Relaxed point defects in GaSbO4 (P21/c)

Each is one defect in a periodic cell, named by the atoms that it adds and removes. Nearby atoms may have rearranged, and its site needn't be the most stable one. Unless it was free, the lattice is the bulk crystal's, which may come from another functional.

One O vacancy (Ga16O63Sb16, charge +2), loosely relaxed in r2SCAN:
95
Lattice="-6.0245 0 -9.2365 -6.0603 9.2523 0.0223 6.0603 9.2523 -0.0223" pbc="T T T"
Sb -9.067 9.267 -9.203
Sb -2.981 9.271 -9.234
O -1.435 8.42 -8.352
O -7.543 12.975 -8.362
O -4.52 12.953 -8.352
O -4.527 3.637 -8.326
O -7.546 3.683 -8.331
O -4.498 8.341 -8.346
O -10.62 8.395 -8.285
O -7.562 8.373 -8.344
O -6.024 6.033 -7.809
O -2.991 6.009 -7.835
O -9.058 10.682 -7.766
O -6.023 10.657 -7.816
O -2.99 10.676 -7.801
O -6.026 15.313 -7.823
O -3.008 15.271 -7.842
Ga -7.551 6.939 -6.932
Sb -4.516 6.938 -6.94
Ga -1.481 6.932 -6.928
Ga -7.48 11.558 -6.924
Sb -4.551 11.565 -6.931
Sb -4.524 16.187 -6.922
Sb -4.321 2.468 -6.77
Ga -1.65 11.708 -6.808
O -6.04 3.147 -6.129
O -3.01 7.828 -6.063
O -2.844 3.287 -5.978
O -9.072 7.829 -6.041
O -6.037 7.837 -6.028
O 0.022 7.867 -6.045
O -6.032 12.497 -6.019
O -3.11 12.51 -6.006
O -4.519 5.488 -5.553
O -1.465 10.163 -5.58
O 1.507 10.168 -5.637
O -1.471 5.56 -5.475
O -7.541 10.141 -5.486
O -4.53 10.169 -5.517
O -1.491 14.724 -5.538
O -4.536 14.818 -5.494
Sb 0.018 4.645 -4.609
Ga -2.98 4.693 -4.562
Ga -9.056 9.235 -4.607
Sb -6.04 9.237 -4.611
Ga -3.026 9.247 -4.633
Sb 0.006 9.247 -4.634
Ga -3.042 13.899 -4.591
Sb 0.012 13.872 -4.639
O -4.536 3.679 -3.815
O 1.532 8.392 -3.772
O -1.506 12.924 -3.776
O -1.487 3.732 -3.695
O -7.56 8.307 -3.719
O -4.536 8.338 -3.746
O -1.515 8.354 -3.731
O -4.552 12.996 -3.71
O -3.003 1.409 -3.191
O -3 6.054 -3.172
O 0.012 6.05 -3.187
O -6.048 10.619 -3.169
O 0.009 10.644 -3.233
O -3.024 10.66 -3.184
O 0.007 15.24 -3.237
O -3.051 15.29 -3.191
Sb -1.531 16.149 -2.354
Sb -1.5 2.316 -2.311
Ga -4.52 6.9 -2.335
Sb -1.505 6.963 -2.285
Ga 1.518 6.962 -2.301
Ga 1.526 11.549 -2.322
Ga -4.549 11.577 -2.304
Sb -1.512 11.557 -2.314
O -6.052 7.752 -1.496
O 0 12.459 -1.465
O -3.026 3.226 -1.415
O -0.002 3.209 -1.418
O -3.046 7.873 -1.397
O 0.004 7.857 -1.424
O 3.063 7.86 -1.423
O -3.033 12.476 -1.412
O -1.519 5.546 -0.874
O 1.523 5.506 -0.861
O -1.528 10.183 -0.876
O 1.539 10.154 -0.876
O 4.595 10.195 -0.863
O -1.512 14.787 -0.915
O 1.525 14.761 -0.904
O -4.594 10.175 -0.782
Ga -0.001 18.291 -0.206
Ga -0.01 4.63 -0.002
Ga 0.001 9.253 -0.003
Sb -3.018 13.872 -0.002
Ga 0.004 13.877 -0.02
Sb 3.022 13.867 -0.017

One O vacancy (Ga16O63Sb16, charge +1, atomic moments summing to 0.7 μB), relaxed in r2SCAN:
95
Lattice="-6.0245 0 -9.2365 -6.0603 9.2523 0.0223 6.0603 9.2523 -0.0223" pbc="T T T"
Sb -9.044 9.252 -9.219
Sb -2.97 9.279 -9.225
Sb -2.995 13.868 -9.245
O -4.513 3.727 -8.368
O -7.545 8.337 -8.365
O -7.544 12.999 -8.357
O -7.536 3.697 -8.329
O -4.49 8.349 -8.34
O -10.603 8.386 -8.29
O -1.421 8.428 -8.345
O -4.517 12.955 -8.346
O -6.02 6.047 -7.805
O -2.983 6.045 -7.846
O -8.989 10.638 -7.821
O -6.037 10.662 -7.809
O -2.981 10.683 -7.793
O -6.02 15.319 -7.822
O -3.007 15.27 -7.835
Sb -4.48 2.3 -6.948
Ga -7.547 6.939 -6.922
Sb -4.512 6.94 -6.932
Ga -1.477 6.935 -6.925
Ga -7.539 11.576 -6.912
Sb -4.559 11.562 -6.934
Sb -4.521 16.191 -6.918
Ga -1.624 11.72 -6.788
O -3.014 3.201 -6.062
O -3.003 7.841 -6.063
O -0.011 12.46 -6.079
O -9.071 7.831 -6.037
O -6.033 7.854 -6.031
O 0.023 7.854 -6.029
O -6.049 12.491 -6.024
O -3.114 12.511 -6.005
O -1.453 10.16 -5.562
O -4.526 5.528 -5.526
O -1.494 5.516 -5.508
O 1.538 10.146 -5.526
O -7.54 10.15 -5.467
O -4.526 10.175 -5.512
O -4.543 14.813 -5.497
O -1.501 14.759 -5.513
Ga -3.014 4.615 -4.63
Sb 0.007 4.636 -4.62
Ga -9.061 9.244 -4.591
Sb -6.038 9.244 -4.609
Sb 0.027 9.246 -4.615
Ga -3.013 9.253 -4.634
Ga -3.041 13.907 -4.588
Sb 0.012 13.868 -4.643
O -4.542 3.712 -3.758
O -1.505 3.697 -3.734
O -7.556 8.313 -3.713
O -4.531 8.342 -3.749
O -1.508 8.351 -3.731
O 1.534 8.359 -3.736
O -1.516 12.948 -3.745
O -4.558 12.995 -3.716
O -2.991 6.032 -3.194
O 0.003 6.035 -3.202
O -6.042 10.619 -3.162
O 0.011 10.647 -3.215
O -3.02 10.665 -3.186
O 3.062 10.651 -3.18
O 0.008 15.246 -3.234
O -3.041 15.297 -3.185
Ga -4.513 6.885 -2.35
Sb -1.496 2.317 -2.308
Sb -1.508 6.948 -2.301
Ga 1.519 6.964 -2.3
Ga -4.541 11.581 -2.301
Sb -1.509 11.562 -2.31
Ga 1.528 11.563 -2.32
Sb -1.522 16.157 -2.349
O -6.04 7.76 -1.489
O -3.016 3.226 -1.402
O -0.001 3.225 -1.434
O -0.004 7.848 -1.431
O -3.046 7.859 -1.41
O 3.078 7.872 -1.414
O -3.027 12.482 -1.41
O 0 12.458 -1.446
O -1.515 5.545 -0.875
O 1.535 5.546 -0.89
O -1.511 10.159 -0.905
O 1.546 10.159 -0.867
O 4.608 10.205 -0.853
O -1.506 14.796 -0.913
O 1.532 14.76 -0.899
O -4.574 10.167 -0.799
Ga -6.044 9.057 -0.17
Ga 0.01 4.651 -0.008
Ga 0.008 9.25 -0.001
Sb -3.022 13.889 0.002
Ga 0.004 13.877 -0.012

One Ga vacancy (Ga15O64Sb16, charge -3), loosely relaxed in r2SCAN:
95
Lattice="-6.0245 0 -9.2365 -6.0603 9.2523 0.0223 6.0603 9.2523 -0.0223" pbc="T T T"
Sb -2.89 9.244 -9.238
Ga -6.027 13.892 -9.226
O -7.549 3.742 -8.364
O -4.508 3.715 -8.365
O -7.575 8.37 -8.371
O -4.512 12.948 -8.354
O -7.551 12.968 -8.355
O -1.608 8.239 -8.312
O -10.537 8.301 -8.308
O -4.519 8.338 -8.342
O -6.032 6.047 -7.807
O -3.031 5.952 -7.783
O -9.052 10.645 -7.787
O -6.024 10.677 -7.8
O -2.998 10.658 -7.813
O 0.02 10.724 -7.767
O -6.027 15.245 -7.764
O -2.993 15.235 -7.806
Sb -4.543 2.292 -6.954
Ga -1.506 6.954 -6.962
Ga -1.462 11.553 -6.953
Sb -4.525 16.227 -6.968
Sb -4.523 6.949 -6.936
Ga -7.56 6.963 -6.935
Ga -7.561 11.56 -6.919
Sb -4.509 11.563 -6.932
O -3.035 3.202 -6.06
O -3.007 12.466 -6.055
O -6.031 3.263 -5.997
O -3.04 7.802 -5.996
O 0.015 7.82 -6.009
O -6.044 7.865 -6.025
O -6.036 12.483 -6.03
O -3.008 17.064 -6.019
O -4.526 5.549 -5.511
O -1.494 5.512 -5.501
O -7.542 10.148 -5.494
O -1.491 10.137 -5.494
O -4.527 10.17 -5.518
O 1.545 10.165 -5.514
O -4.527 14.811 -5.515
O -1.489 14.779 -5.515
Sb -6.041 4.627 -4.609
Ga -3.015 4.607 -4.616
Sb 0.022 9.246 -4.645
Ga -9.071 9.253 -4.598
Sb -6.045 9.259 -4.595
Ga -3.011 9.253 -4.62
Sb -6.041 13.879 -4.609
Ga -3.007 13.899 -4.624
O -4.532 3.727 -3.725
O -1.495 3.694 -3.725
O -7.568 8.339 -3.728
O -1.495 8.337 -3.721
O -4.531 8.368 -3.747
O 1.52 8.359 -3.746
O -4.528 12.994 -3.74
O -1.496 12.956 -3.729
O -3.013 1.44 -3.22
O -3.015 6.04 -3.185
O 0.013 6.024 -3.211
O 0.023 10.641 -3.216
O -6.038 10.685 -3.23
O -2.982 10.704 -3.245
O 0.009 15.243 -3.243
O -2.987 15.304 -3.179
Sb -1.496 2.279 -2.272
Sb -1.513 6.943 -2.309
Ga 1.539 6.947 -2.321
Ga -4.56 6.953 -2.287
Ga 1.539 11.543 -2.305
Ga -4.516 11.552 -2.279
Sb -1.499 11.557 -2.304
Sb -1.479 16.214 -2.287
O 0.005 3.261 -1.477
O -6.042 7.785 -1.476
O 3.03 7.861 -1.454
O -2.992 12.554 -1.457
O -3.028 3.272 -1.435
O -3.024 7.847 -1.426
O 0.001 7.829 -1.44
O 0.01 12.459 -1.433
O 1.528 5.539 -0.885
O -1.51 5.558 -0.887
O 1.553 10.136 -0.869
O -1.503 10.167 -0.898
O 4.514 10.208 -0.929
O -4.413 10.267 -0.928
O -1.514 14.791 -0.875
O 1.526 14.764 -0.876
Sb -3.029 4.627 0.009
Ga 0.005 4.614 -0.014
Sb -3.132 9.262 -0.001
Ga 0.001 9.253 -0.002
Sb -3.029 13.879 0.01

One Ga vacancy (Ga15O64Sb16, charge -2, atomic moments summing to 0.8 μB), loosely relaxed in r2SCAN:
95
Lattice="-6.0245 0 -9.2365 -6.0603 9.2523 0.0223 6.0603 9.2523 -0.0223" pbc="T T T"
Sb -9.137 9.243 -9.218
Ga -6.026 13.884 -9.227
O -7.545 3.737 -8.366
O -4.511 3.707 -8.366
O -7.564 8.362 -8.365
O -4.51 12.943 -8.357
O -7.552 12.967 -8.359
O -10.546 8.299 -8.318
O -4.506 8.34 -8.35
O -1.588 8.255 -8.309
O -6.029 6.046 -7.806
O -3.023 5.961 -7.788
O -9.059 10.648 -7.796
O -2.991 10.645 -7.812
O -6.022 10.672 -7.8
O 0.032 10.708 -7.781
O -6.027 15.249 -7.769
O -2.993 15.235 -7.806
Ga -1.469 11.565 -6.953
Sb -4.523 16.224 -6.964
Sb -4.53 2.306 -6.938
Sb -4.522 6.949 -6.939
Ga -1.496 6.927 -6.943
Ga -7.557 6.957 -6.93
Ga -7.555 11.56 -6.921
Sb -4.51 11.561 -6.933
O -3.024 3.206 -6.059
O -3.008 12.465 -6.059
O -6.033 3.26 -6.008
O -3.026 7.815 -6.017
O 0.014 7.826 -6.016
O -6.04 7.867 -6.028
O -6.033 12.483 -6.031
O -3.007 17.071 -6.025
O -1.496 5.511 -5.495
O -4.524 5.554 -5.509
O -7.545 10.148 -5.493
O -1.485 10.145 -5.497
O -4.523 10.169 -5.516
O 1.539 10.168 -5.52
O -4.529 14.812 -5.515
O -1.487 14.779 -5.51
Sb -6.041 4.627 -4.609
Ga -3.015 4.609 -4.61
Sb 0.022 9.245 -4.639
Ga -9.071 9.253 -4.598
Sb -6.044 9.261 -4.601
Ga -3.011 9.253 -4.62
Sb -6.041 13.879 -4.609
Ga -3.008 13.896 -4.63
O -4.536 3.726 -3.73
O -1.494 3.694 -3.725
O -7.561 8.338 -3.72
O -1.5 8.337 -3.724
O -4.537 8.361 -3.742
O 1.522 8.358 -3.747
O -4.526 12.994 -3.745
O -1.498 12.953 -3.732
O -3.015 1.435 -3.216
O -3.015 6.041 -3.181
O 0.012 6.023 -3.209
O 0.018 10.64 -3.213
O -6.036 10.68 -3.223
O -2.995 10.692 -3.223
O 0.01 15.246 -3.232
O -2.999 15.299 -3.182
Sb -1.5 2.282 -2.276
Ga -4.554 6.941 -2.287
Sb -1.513 6.944 -2.308
Ga 1.533 6.947 -2.319
Ga 1.536 11.549 -2.31
Ga -4.524 11.578 -2.296
Sb -1.499 11.558 -2.302
Sb -1.493 16.2 -2.301
O 0.006 3.256 -1.471
O -6.053 7.8 -1.456
O -2.999 12.545 -1.452
O -3.029 3.271 -1.435
O -0.001 7.833 -1.441
O -3.031 7.86 -1.428
O 3.036 7.858 -1.445
O 0.007 12.46 -1.434
O 1.529 5.539 -0.882
O -1.513 5.563 -0.884
O 1.542 10.144 -0.875
O -4.427 10.249 -0.933
O -1.516 10.167 -0.891
O 4.526 10.209 -0.92
O -1.511 14.798 -0.874
O 1.522 14.769 -0.874
Sb -3.029 4.627 0.009
Ga 0.003 4.622 -0.013
Ga 0.001 9.253 -0.002
Sb 3.116 9.263 -0.022
Sb -3.029 13.88 0.01

One Sb vacancy (Ga16O64Sb15, charge -5), loosely relaxed in r2SCAN:
95
Lattice="-6.0245 0 -9.2365 -6.0603 9.2523 0.0223 6.0603 9.2523 -0.0223" pbc="T T T"
Sb -9.049 4.652 -9.213
Ga -6.218 9.223 -9.213
O -7.556 3.711 -8.353
O -4.519 3.71 -8.376
O -1.487 8.358 -8.385
O -4.504 12.942 -8.358
O -7.541 12.991 -8.372
O -7.385 8.219 -8.276
O -10.633 8.326 -8.265
O -4.493 8.322 -8.338
O -2.995 6 -7.832
O -9.039 10.659 -7.796
O -6.009 10.687 -7.791
O -2.999 10.652 -7.816
O 0.01 10.679 -7.803
O -6.044 15.235 -7.771
O -3.006 15.193 -7.759
O -5.971 5.929 -7.738
Sb -4.45 2.238 -7.004
Ga -1.48 6.949 -6.963
Ga -7.541 6.997 -6.976
Ga -7.598 11.502 -6.976
Sb -4.517 16.259 -6.991
Sb -4.517 6.933 -6.931
Sb -4.528 11.573 -6.925
Ga -1.461 11.568 -6.931
O -3.011 12.459 -6.05
O -5.988 3.214 -6.033
O -3.027 3.247 -6.029
O -3.01 7.827 -6.045
O -0.006 7.81 -5.979
O -6.051 12.486 -6.025
O -3.01 17.017 -5.971
O -5.996 7.795 -5.934
O -1.492 5.523 -5.523
O -4.517 5.554 -5.488
O -7.547 10.113 -5.49
O -1.489 10.14 -5.523
O 1.533 10.145 -5.528
O -4.521 10.16 -5.528
O -4.532 14.814 -5.524
O -1.478 14.757 -5.502
Ga -3.012 4.626 -4.619
Sb 0.013 4.653 -4.631
Ga -9.076 9.231 -4.632
Sb -6.042 9.252 -4.608
Ga -3.008 9.275 -4.586
Sb 0.019 9.252 -4.63
Ga -3.011 13.878 -4.619
Sb 0.025 13.852 -4.629
O -4.532 3.729 -3.715
O -1.506 3.699 -3.749
O -7.563 8.344 -3.688
O -4.537 8.391 -3.727
O -1.497 8.361 -3.733
O 1.528 8.364 -3.738
O -1.49 12.943 -3.714
O -4.545 13 -3.736
O -6.088 10.71 -3.283
O -3.013 10.741 -3.269
O 0.043 10.694 -3.281
O -3.013 1.425 -3.194
O -6.033 6.019 -3.191
O -2.996 6.006 -3.21
O -0.036 6.039 -3.205
O -3.012 15.298 -3.188
Sb -1.506 2.319 -2.307
Ga 1.498 6.937 -2.33
Ga 1.517 11.555 -2.298
Sb -1.495 16.184 -2.313
Ga -4.485 7.003 -2.24
Sb -1.574 7.015 -2.233
Ga -4.542 11.508 -2.241
Sb -1.507 11.498 -2.247
O -0.052 3.321 -1.499
O 0.028 7.827 -1.459
O 0.021 12.521 -1.468
O -3.017 12.564 -1.48
O -3.028 3.251 -1.406
O -3.044 7.844 -1.418
O 3.037 7.853 -1.444
O -0.014 17.07 -1.448
O -1.452 10.178 -0.951
O -1.503 5.541 -0.863
O 1.533 5.541 -0.885
O 1.524 10.146 -0.875
O 4.531 10.182 -0.922
O -4.697 10.282 -0.945
O -1.519 14.815 -0.88
O 1.518 14.765 -0.867
Ga 0.001 4.626 0
Ga -5.864 9.282 -0.004
Sb 3.031 9.252 -0.012
Sb -3.034 13.853 -0.004
Ga 0.001 13.878 -0.001

One interstitial Ga atom (Ga17O64Sb16, charge +3), loosely relaxed in r2SCAN:
97
Lattice="-6.0245 0 -9.2365 -6.0603 9.2523 0.0223 6.0603 9.2523 -0.0223" pbc="T T T"
Sb -2.996 4.619 -9.231
Sb -9.051 9.229 -9.216
Sb -2.999 9.225 -9.221
Sb -2.992 13.874 -9.232
Ga -6.024 18.489 -9.226
Ga -6.122 7.529 -9.062
Ga -6.028 13.979 -9.145
O -7.543 3.707 -8.363
O -1.499 8.332 -8.36
O -7.532 12.932 -8.359
O -4.527 12.871 -8.366
O -4.51 3.68 -8.347
O -4.525 8.248 -8.33
O -10.56 8.302 -8.321
O -7.616 8.252 -8.276
O -2.992 5.983 -7.771
O -6.004 6.118 -7.826
O -9.03 10.61 -7.78
O -3.041 10.611 -7.784
O 0.038 10.648 -7.82
O -3.009 15.214 -7.757
O -6.028 15.286 -7.751
O -6.007 10.68 -7.645
Sb -4.519 2.282 -6.928
Ga -1.473 6.932 -6.915
Ga -1.471 11.529 -6.936
Sb -4.52 16.186 -6.906
Sb -4.442 6.932 -6.8
Ga -7.58 11.574 -6.8
Sb -4.467 11.607 -6.798
Ga -7.618 6.917 -6.72
O -6.03 3.24 -6.033
O -3.033 3.203 -6.04
O -6.024 7.828 -5.991
O -2.964 7.859 -6.016
O 0.027 7.864 -6.05
O -6.037 12.504 -6.006
O -2.95 12.49 -6.021
O -3.044 17.085 -5.996
O -4.521 5.509 -5.489
O -1.492 5.527 -5.465
O -7.535 10.125 -5.456
O -4.527 10.165 -5.465
O -1.489 10.165 -5.479
O 1.541 10.178 -5.51
O -4.528 14.8 -5.48
O -1.487 14.758 -5.469
Ga -2.993 4.58 -4.618
Sb 0.017 4.61 -4.615
Sb -6.042 9.229 -4.563
Ga -3.014 9.246 -4.607
Ga 3.05 9.243 -4.625
Sb 0.018 9.252 -4.643
Ga -3.032 13.887 -4.585
Sb 0.02 13.869 -4.621
O 1.513 8.358 -3.753
O -4.545 3.723 -3.735
O -1.494 3.672 -3.724
O -7.567 8.301 -3.695
O -4.531 8.316 -3.73
O -1.503 8.318 -3.749
O -4.536 12.949 -3.737
O -1.494 12.978 -3.711
O -2.986 1.401 -3.213
O -3.07 5.975 -3.178
O 0.013 5.973 -3.203
O -6.052 10.609 -3.15
O -3.059 10.633 -3.197
O -0.002 10.65 -3.209
O 0.006 15.241 -3.181
O -2.994 15.269 -3.164
Ga 1.591 11.576 -2.479
Sb -1.558 6.877 -2.422
Ga 1.555 6.912 -2.42
Sb -1.582 11.556 -2.403
Sb -1.508 2.285 -2.296
Ga -4.555 6.942 -2.272
Ga -4.551 11.539 -2.29
Sb -1.504 16.189 -2.28
O -0.019 7.817 -1.577
O 0.003 3.183 -1.453
O -3.009 3.276 -1.447
O -2.99 7.854 -1.425
O 3.008 7.852 -1.424
O -3.035 12.501 -1.432
O -0.002 17.079 -1.413
O -0.018 12.319 -1.34
O -1.525 10.206 -0.897
O 1.615 10.211 -0.946
O 4.53 10.166 -0.883
O -1.508 14.786 -0.864
O -1.472 5.645 -0.814
O 1.49 5.561 -0.83
O -4.521 10.136 -0.845
O 1.515 14.766 -0.847
Ga 0.085 10.816 -0.174
Ga 0.006 4.465 -0.052

One interstitial Ga atom (Ga17O64Sb16, charge +1), loosely relaxed in r2SCAN:
97
Lattice="-6.0245 0 -9.2365 -6.0603 9.2523 0.0223 6.0603 9.2523 -0.0223" pbc="T T T"
Sb -9.044 9.249 -9.214
Ga -12.064 9.25 -9.21
O -4.485 8.366 -8.586
O -7.638 3.551 -8.439
O -7.508 8.368 -8.374
O -1.518 8.398 -8.426
O -7.483 12.818 -8.426
O -4.523 12.969 -8.399
O -4.501 3.719 -8.307
O -10.565 8.321 -8.345
O -6.351 5.759 -7.816
O -2.737 5.816 -7.809
O -9.059 10.619 -7.775
O 0.05 10.649 -7.805
O -6.029 15.302 -7.797
O -3.019 15.253 -7.819
O -5.853 10.534 -7.654
O -3.126 10.511 -7.697
Sb -4.589 6.369 -7.145
Sb -4.516 2.306 -6.897
Ga -7.567 6.966 -6.911
Ga -1.509 7.024 -6.939
Ga -4.447 8.995 -6.855
Ga -7.556 11.523 -6.89
Ga -1.481 11.521 -6.927
Sb -4.516 11.78 -6.883
Sb -4.527 16.196 -6.943
O -3.004 3.218 -6.054
O -9.081 7.856 -6.052
O 0.026 7.899 -6.077
O -6 8.039 -6.071
O -3.006 8.047 -6.063
O -2.965 12.54 -6.059
O -6.088 12.562 -6.052
O -6.053 3.239 -6.033
O 1.541 10.19 -5.498
O -4.528 14.821 -5.506
O -4.535 5.448 -5.403
O -1.502 5.606 -5.438
O -7.563 10.195 -5.419
O -1.47 10.199 -5.445
O -4.532 10.261 -5.436
O -1.466 14.84 -5.422
Ga -3.011 4.607 -4.58
Sb 0.007 4.68 -4.622
Sb 0.028 9.254 -4.624
Ga 3.029 9.255 -4.632
Sb -0.005 13.831 -4.576
Ga -3.015 13.94 -4.595
Sb -6.106 9.244 -4.497
Ga -2.958 9.249 -4.478
O 1.521 8.337 -3.761
O -4.552 12.962 -3.786
O -4.545 3.666 -3.721
O -1.491 3.715 -3.746
O -7.604 8.287 -3.703
O -1.467 8.305 -3.715
O -4.545 8.38 -3.691
O -1.539 12.94 -3.729
O -3.028 6.041 -3.171
O 0.034 5.994 -3.157
O 0 10.62 -3.187
O 3.074 10.65 -3.186
O 0.025 15.25 -3.179
O -6.055 10.652 -3.147
O -3.004 10.657 -3.149
O -3.027 15.26 -3.141
Ga 1.523 11.591 -2.355
Sb -1.516 2.359 -2.325
Ga -4.536 6.944 -2.274
Sb -1.512 6.914 -2.311
Ga 1.533 6.92 -2.292
Ga -4.533 11.56 -2.312
Sb -1.492 11.572 -2.305
Sb -1.498 16.159 -2.304
O 0.021 3.227 -1.468
O -3.033 3.279 -1.457
O 0 7.824 -1.462
O 3.053 7.88 -1.49
O -0.003 12.497 -1.468
O -6.076 7.854 -1.422
O -3.003 7.871 -1.41
O -3.039 12.48 -1.446
O 1.531 10.246 -0.953
O -1.512 5.508 -0.926
O -1.507 10.21 -0.866
O 4.597 10.256 -0.905
O -1.494 14.766 -0.91
O 1.529 14.8 -0.878
O 1.555 5.541 -0.774
O -4.519 10.16 -0.85
Ga 0.004 9.258 -0.168
Sb 3.066 9.323 -0.163
Ga -0.04 4.516 -0.04
Sb -3.023 4.642 -0.006
Sb -2.966 13.795 -0.003
Ga 0.001 13.908 -0.012

One interstitial Ga atom (Ga17O64Sb16, charge +2, atomic moments summing to 0.9 μB), loosely relaxed in r2SCAN:
97
Lattice="-6.0245 0 -9.2365 -6.0603 9.2523 0.0223 6.0603 9.2523 -0.0223" pbc="T T T"
Sb -9.052 9.254 -9.22
O -4.508 8.19 -8.476
O -7.589 3.629 -8.407
O -10.565 8.303 -8.358
O -7.509 8.368 -8.367
O -1.505 8.357 -8.402
O -7.512 12.874 -8.401
O -4.512 12.984 -8.409
O -4.509 3.703 -8.314
O -6.136 5.921 -7.801
O -2.899 5.902 -7.794
O -9.058 10.61 -7.769
O 0.042 10.633 -7.795
O -6.03 15.279 -7.794
O -2.985 15.254 -7.816
O -3.142 10.514 -7.705
O -5.834 10.556 -7.652
Sb -4.528 6.59 -7.016
Ga -1.474 6.973 -6.953
Sb -4.518 2.299 -6.901
Ga -7.561 6.974 -6.913
Ga -4.51 9.242 -6.924
Ga -7.563 11.518 -6.897
Ga -1.473 11.517 -6.938
Sb -4.516 16.192 -6.95
Sb -4.507 11.891 -6.839
O -3.199 7.925 -6.199
O -3.004 3.209 -6.054
O -9.076 7.857 -6.057
O 0.023 7.882 -6.085
O -5.889 7.973 -6.147
O -6.133 12.586 -6.058
O -2.902 12.57 -6.054
O -6.051 3.233 -6.032
O -1.521 5.615 -5.451
O -7.53 10.132 -5.451
O -1.527 10.121 -5.483
O 1.532 10.186 -5.493
O -4.526 14.792 -5.531
O -4.523 5.501 -5.445
O -4.523 10.299 -5.375
O -1.445 14.861 -5.445
Ga -3.008 4.588 -4.591
Sb -0.005 4.682 -4.615
Sb 0.018 9.237 -4.632
Ga 3.026 9.238 -4.636
Sb -0.001 13.836 -4.596
Ga -3.003 13.944 -4.585
Sb -6.089 9.228 -4.47
Ga -2.982 9.282 -4.438
O -1.496 3.696 -3.751
O -1.499 8.262 -3.77
O 1.514 8.318 -3.773
O -4.553 12.941 -3.817
O -4.54 3.675 -3.749
O -7.596 8.242 -3.741
O -4.522 8.331 -3.717
O -1.525 12.943 -3.729
O -3.028 6.004 -3.156
O 0.027 5.985 -3.161
O -0.009 10.608 -3.19
O 3.067 10.626 -3.171
O 0.033 15.231 -3.175
O -6.06 10.626 -3.118
O -3.004 10.66 -3.119
O -3.027 15.246 -3.142
Ga 1.523 11.565 -2.352
Sb -1.516 2.349 -2.308
Ga -4.532 6.927 -2.262
Sb -1.519 6.908 -2.32
Ga 1.528 6.915 -2.313
Ga -4.539 11.575 -2.303
Sb -1.49 11.582 -2.293
Sb -1.494 16.14 -2.308
O 0.017 3.241 -1.472
O -0.006 7.83 -1.494
O 3.05 7.865 -1.5
O -3.038 12.502 -1.451
O 0.018 12.488 -1.46
O -3.042 3.259 -1.439
O -6.078 7.863 -1.444
O -3.001 7.882 -1.426
O -1.486 5.544 -0.885
O 1.512 10.16 -0.898
O 4.588 10.247 -0.876
O -1.514 14.793 -0.864
O 1.531 14.816 -0.865
O 1.544 5.549 -0.798
O -4.524 10.171 -0.843
O -1.509 10.226 -0.844
Ga -0.026 9.208 -0.17
Sb 3.08 9.263 -0.148
Ga -0.005 4.545 -0.031
Sb -3.009 4.653 -0.018
Ga -6.035 9.252 0.022
Sb -3.006 13.806 0.001
Ga -0.001 13.903 -0.024

One interstitial Sb atom (Ga16O64Sb17, charge +5), loosely relaxed in r2SCAN:
97
Lattice="-6.0245 0 -9.2365 -6.0603 9.2523 0.0223 6.0603 9.2523 -0.0223" pbc="T T T"
Sb -2.981 4.631 -9.184
Sb -6.041 7.166 -9.181
Sb -2.992 9.244 -9.242
Sb -3.024 13.865 -9.204
Ga -6.035 13.996 -9.136
O -4.49 3.644 -8.383
O -7.566 3.684 -8.376
O -7.519 8.148 -8.355
O -10.532 8.275 -8.363
O -1.506 8.318 -8.396
O -4.545 12.836 -8.39
O -7.524 12.916 -8.367
O -4.557 8.163 -8.347
O -9.011 10.56 -7.759
O -3.053 10.581 -7.767
O 0.04 10.654 -7.828
O -3.018 5.976 -7.72
O -2.993 15.196 -7.73
O -6.025 15.275 -7.727
O -6.002 6.011 -7.64
O -6.003 10.649 -7.62
Sb -4.509 2.268 -6.928
Ga -1.459 6.949 -6.924
Ga -1.475 11.524 -6.923
Sb -4.517 16.199 -6.909
Ga -7.57 11.561 -6.793
Sb -4.472 11.598 -6.787
Sb -4.42 6.947 -6.676
Ga -7.623 6.904 -6.632
O -3.027 3.222 -6.083
O -6.019 3.269 -6.067
O 0.032 7.917 -6.093
O -2.957 12.515 -6.055
O -9.094 7.883 -6.018
O -6.027 7.858 -5.986
O -2.933 7.923 -6.034
O -6.036 12.54 -6.044
O -1.502 10.215 -5.47
O 1.549 10.214 -5.496
O -4.512 5.521 -5.406
O -1.499 5.57 -5.425
O -7.525 10.152 -5.425
O -4.535 10.191 -5.427
O -1.49 14.764 -5.411
O -4.522 14.853 -5.443
Sb 0.012 9.297 -4.676
Ga -2.991 4.537 -4.621
Ga -9.057 9.268 -4.601
Ga -3.021 9.297 -4.6
Sb 0.015 13.841 -4.592
Sb -6.041 13.867 -4.612
Ga -3.038 13.868 -4.587
Sb -6.043 9.231 -4.538
O -1.487 3.649 -3.756
O -4.519 8.286 -3.755
O -1.506 8.332 -3.81
O 1.513 8.377 -3.823
O -4.545 12.934 -3.762
O -4.543 3.68 -3.746
O -7.579 8.276 -3.714
O -1.509 12.942 -3.729
O 0.017 5.968 -3.183
O -3.054 10.628 -3.159
O -0.016 10.635 -3.19
O 3.055 10.633 -3.218
O -3.092 5.916 -3.146
O -6.052 10.58 -3.12
O -2.999 15.227 -3.126
O -0.006 15.201 -3.133
Ga 1.581 6.971 -2.588
Sb -1.592 6.892 -2.536
Ga 1.578 11.566 -2.468
Sb -1.585 11.572 -2.379
Sb -1.523 2.272 -2.326
Ga -4.57 6.939 -2.27
Ga -4.544 11.528 -2.305
Sb -1.51 16.193 -2.273
O -0.031 7.921 -1.672
O 0.004 3.186 -1.521
O -2.986 3.319 -1.461
O -2.966 7.862 -1.462
O -6.065 7.847 -1.408
O 2.97 7.862 -1.449
O -3.063 12.577 -1.44
O -0.02 12.347 -1.345
O -1.521 10.242 -0.864
O 1.599 10.223 -0.924
O 4.534 10.192 -0.879
O -1.373 5.749 -0.765
O -4.508 10.154 -0.836
O -1.536 14.836 -0.809
O 1.518 14.796 -0.815
O 1.322 5.693 -0.703
Ga 0.089 10.881 -0.138
Ga -0.007 4.242 -0.047
Ga -6.048 9.241 0.02
Sb -3.009 9.229 -0.002
